Relaxed surfaces of La2Ti2S2O5 (I4/mmm)

Miller indices refer to the conventional cell with roughly a = 3.9 Å, c = 23.1 Å. A slab's termination, or an adsorbate's site, needn't be the most stable one. Unless it was free, the lattice is the bulk crystal's, which may come from another functional.

A (001) slab (2 La, 5 O, 2 S and 2 Ti atoms), relaxed in r2SCAN:
11
Lattice="3.8946 0 0 0 3.8946 0 0 0 25.1175" pbc="T T F"
S 0 0 7.783
La 1.947 1.947 8.724
O 1.947 0 10.356
O 0 1.947 10.356
Ti 0 0 10.766
O 0 0 12.559
Ti 0 0 14.351
O 1.947 0 14.762
O 0 1.947 14.762
La 1.947 1.947 16.393
S 0 0 17.334
